CdGa4As4Te (R3m)

This crystal was derived from CdGa4Bi4S (R3m; itself a constructed crystal) by replacing S by Te, then replacing Bi by As.

We optimised the atoms and lattice with plane-wave r2SCAN in our DFT code, keeping the symmetry. We then ran the hybrid HSE06 (VASP) on the result. For comparison we relaxed it with PBEsol (our DFT code).

Computing times, on virtual CPUs of a shared AMD EPYC server
Method | k-points | One run
r2SCAN (our DFT code) | 8×8×8 | 2.2 min on 2 CPUs
PBEsol (our DFT code) | 8×8×8 | 2.8 min on 1 CPU
r2SCAN+D3(BJ)-ATM (our DFT code) | 8×8×8 | 85 s on 2 CPUs
HSE06 (VASP) | 4×4×4 | not given
One run is the wall time to compute the 10-atom cell from scratch, at fixed geometry with those k-points, plus any analysis of its bands, orbitals and charges, which differs between methods.

Spin-orbit coupling is left out of the properties listed below, though the crystal holds Te.

{"space_group": "R3m (No. 160, hexagonal axes)", "abc_angstrom": [4.084, 4.084, 51.562], "angles": [90, 90, 120], "sites": [["Te", "3a", 0, 0, 0.3507], ["Ga", "3a", 0, 0, 0.1941], ["Ga", "3a", 0, 0, 0.4016], ["Ga", "3a", 0, 0, 0.5905], ["Ga", "3a", 0, 0, 0.7978], ["Cd", "3a", 0, 0, 0.9889], ["As", "3a", 0, 0, 0.1463], ["As", "3a", 0, 0, 0.5426], ["As", "3a", 0, 0, 0.7499], ["As", "3a", 0, 0, 0.9389]]}

Cd has 1 As at 2.58 and 3 Te at 2.78 Å.

At 0 K, r2SCAN finds no imaginary vibration at the zone centre, though the machine-learned potential PET-OMat-S+D3(BJ) finds a vibration that is very soft or unstable.

Method | Band gap (eV) | Formation energy (eV/atom) | Volume per atom (Å³) | Highest TO phonon at Γ (cm⁻¹)
r2SCAN | 0.03 | −0.410 | 24.83 | 264
HSE06 | 0.46 | n/a | n/a | n/a
PBEsol | 0.00 | −0.270 | 24.62 | 258

The r2SCAN gap is so narrow that the bands may be crossed or inverted.